Relaxed structures from a DFT study of ZrCl4 adsorbed on amorphous Si2N2O with 1.7 NH2, 3.4 OH and 3.4 NH per nm²

They can include metastable forms and reference structures, such as a clean host or a free molecule. Learned potentials proposed many of the starting structures, and made any amorphous part.

A slab (Cl4H24N38O18Si35Zr), relaxed in r2SCAN+rVV10 with the first 43 atoms held:
120
Lattice="10.922 0 0 0.0679 10.7905 0 0 0 33" pbc="T T F"
H 0.708 9.594 5
H 10.115 7.177 5.79
N 0.896 10.101 5.853
H 7.609 5.787 5.981
H 4.85 7.588 6.139
H 3.106 3.447 6.18
H 0.412 4.178 6.151
H 6.426 8.573 6.28
H 3.903 5.499 6.486
H 7.761 3.693 6.649
O 9.733 1.228 6.785
H 4.053 0.94 6.923
N 7.094 8.241 6.956
Si 10.594 10.637 6.956
N 2.712 3.195 7.079
Si 4.576 6.609 7.206
Si 7.427 6.565 7.23
Si 10.137 7.73 7.165
N 9.49 9.339 7.226
N 7.232 0.273 7.261
Si 1.631 9.395 7.302
H 3.095 9.39 7.338
N 7.762 3.068 7.436
Si 1.142 3.917 7.402
H 6.286 0.528 7.525
Si 8.35 1.5 7.583
N 0.922 7.84 7.628
Si 3.59 1.934 7.909
Si 7.85 9.495 7.861
N 6.018 6.035 8.082
N 8.939 6.819 8.06
N 0.775 10.541 8.269
N 3.588 7.161 8.469
O 0.424 2.97 8.571
N 1.164 5.246 8.554
Si 1.85 6.815 8.665
O 4.874 2.335 8.835
O 2.588 1.441 9.069
Si 8.107 3.356 9.133
N 8.503 1.684 9.304
N 9.365 4.446 9.44
Si 9.002 6.091 9.548
Si 0.161 4.258 9.594
Si 1.46 0.439 9.609
N 7.647 9.664 9.612
Si 6.158 5.464 9.725
N 6.684 3.828 9.957
Si 3.832 7.175 10.189
Si 7.762 0.543 10.26
Si 5.553 2.574 10.301
O 10.337 6.6 10.293
N 2.102 7.254 10.347
O 2.454 10.033 10.27
N 7.518 6.317 10.372
O 4.795 5.89 10.497
N 0.438 1.042 10.887
N 6.263 1.116 10.983
N 0.134 9.107 11.048
Si 1.806 8.78 11.067
O 4.385 8.366 11.152
O 4.587 3.377 11.316
N 0.426 4.01 11.323
Si 7.959 9.215 11.319
Si 10.426 7.645 11.545
N 8.799 10.731 11.536
Si 10.47 10.61 11.672
Si 0.843 2.408 11.884
Si 8.003 6.425 12.003
N 8.826 7.919 11.965
N 2.461 2.226 12.353
N 6.633 9.321 12.419
Si 5.921 0.166 12.457
Si 3.681 3.375 12.638
Si 10.745 5.08 12.683
N 8.984 5.159 12.71
N 0.359 6.746 12.697
N 2.3 8.675 12.722
Si 3.974 8.969 12.67
N 4.312 10.675 12.764
O 3.159 4.798 13.184
O 10.918 2.122 13.284
N 6.853 6.425 13.251
O 10.75 10.438 13.284
Si 3.256 1.123 13.436
O 6.622 0.964 13.723
Si 6.434 8.068 13.693
O 6.889 3.647 13.778
Si 1.36 7.673 13.785
N 4.411 2.405 13.874
Si 7.703 5.042 13.901
N 4.773 8.202 13.959
N 0.542 4.57 14.149
Si 0.335 0.829 14.235
Si 6.044 2.365 14.322
H 4.253 7.468 14.437
N 2.026 0.648 14.524
H 0.311 3.638 14.455
Si 2.173 5.001 14.51
H 10.731 9.058 14.568
N 2.319 6.673 14.797
O 0.488 8.468 14.914
O 7.415 8.328 14.981
H 2.297 10.722 15.212
H 7.465 9.216 15.341
N 8.264 5.264 15.549
O 10.373 0.771 15.579
H 9.25 5.009 15.637
O 2.522 4.064 15.782
H 8.219 6.268 15.753
H 2.159 6.918 15.769
N 6.333 2.361 16.062
H 3.398 4.186 16.17
Cl 5.291 5.448 16.229
H 10.449 1.408 16.296
H 7.054 1.683 16.305
H 5.506 2.09 16.588
Zr 7.096 4.304 17.433
Cl 9.123 2.968 17.554
Cl 7.853 6.166 18.657
Cl 5.751 3.231 19.064

A slab (Cl4H24N38O18Si35Zr), relaxed in r2SCAN+rVV10 with the first 43 atoms held:
120
Lattice="10.922 0 0 0.0679 10.7905 0 0 0 33" pbc="T T F"
H 0.708 9.594 5
H 10.115 7.177 5.79
N 0.896 10.101 5.853
H 7.609 5.787 5.981
H 4.85 7.588 6.139
H 3.106 3.447 6.18
H 0.412 4.178 6.151
H 6.426 8.573 6.28
H 3.903 5.499 6.486
H 7.761 3.693 6.649
O 9.733 1.228 6.785
H 4.053 0.94 6.923
N 7.094 8.241 6.956
Si 10.594 10.637 6.956
N 2.712 3.195 7.079
Si 4.576 6.609 7.206
Si 7.427 6.565 7.23
Si 10.137 7.73 7.165
N 9.49 9.339 7.226
N 7.232 0.273 7.261
Si 1.631 9.395 7.302
H 3.095 9.39 7.338
N 7.762 3.068 7.436
Si 1.142 3.917 7.402
H 6.286 0.528 7.525
Si 8.35 1.5 7.583
N 0.922 7.84 7.628
Si 3.59 1.934 7.909
Si 7.85 9.495 7.861
N 6.018 6.035 8.082
N 8.939 6.819 8.06
N 0.775 10.541 8.269
N 3.588 7.161 8.469
O 0.424 2.97 8.571
N 1.164 5.246 8.554
Si 1.85 6.815 8.665
O 4.874 2.335 8.835
O 2.588 1.441 9.069
Si 8.107 3.356 9.133
N 8.503 1.684 9.304
N 9.365 4.446 9.44
Si 9.002 6.091 9.548
Si 0.161 4.258 9.594
Si 1.452 0.447 9.607
N 7.634 9.659 9.612
Si 6.157 5.463 9.725
N 6.685 3.828 9.956
Si 3.83 7.178 10.187
Si 7.753 0.541 10.253
Si 5.559 2.569 10.295
O 10.323 6.594 10.328
N 2.098 7.254 10.347
O 2.442 10.038 10.268
N 7.518 6.312 10.374
O 4.795 5.894 10.498
N 0.416 1.054 10.867
N 6.263 1.116 10.988
N 0.115 9.11 11.034
O 4.397 8.379 11.129
Si 1.784 8.784 11.054
O 4.589 3.373 11.297
N 0.419 4.021 11.329
Si 7.953 9.218 11.323
N 8.781 10.734 11.53
Si 10.414 7.659 11.572
Si 10.455 10.621 11.66
Si 0.826 2.408 11.88
Si 8.005 6.418 12.004
N 8.809 7.921 11.976
N 2.451 2.212 12.317
N 6.639 9.329 12.449
Si 5.919 0.184 12.472
Si 3.67 3.36 12.602
Si 3.963 8.989 12.635
Si 10.745 5.09 12.703
N 8.974 5.159 12.736
N 2.298 8.688 12.698
N 4.31 10.684 12.747
N 0.334 6.779 12.754
O 3.144 4.792 13.114
N 6.849 6.424 13.248
O 10.925 2.125 13.286
O 10.709 10.461 13.256
Si 3.234 1.118 13.417
Si 6.385 8.042 13.651
O 6.593 0.978 13.751
Si 1.392 7.709 13.8
N 4.37 2.409 13.872
O 6.78 3.698 13.854
Si 7.684 5.033 13.92
N 4.739 8.2 13.926
Si 0.328 0.804 14.226
N 0.552 4.575 14.162
Si 6.003 2.36 14.404
H 4.215 7.454 14.381
N 2.019 0.633 14.505
H 0.325 3.637 14.46
Si 2.206 4.982 14.474
N 2.327 6.646 14.768
O 0.717 8.717 14.886
O 7.311 8.287 15.043
H 2.285 10.678 15.163
H 7.345 9.203 15.348
H 3.343 3.378 15.488
N 8.317 5.242 15.549
H 9.331 5.367 15.531
H 0.116 8.345 15.55
H 9.567 0.806 15.693
O 10.518 0.928 15.661
O 2.7 4.066 15.711
H 2.376 6.924 15.74
N 6.308 2.3 16.077
H 8.134 4.408 16.111
Cl 5.393 5.879 16.199
H 6.181 1.432 16.578
H 5.996 3.073 16.652
Zr 7.412 6.956 17.02
Cl 9.748 7.625 17.092
Cl 6.49 8.96 17.917
Cl 7.58 5.534 18.878
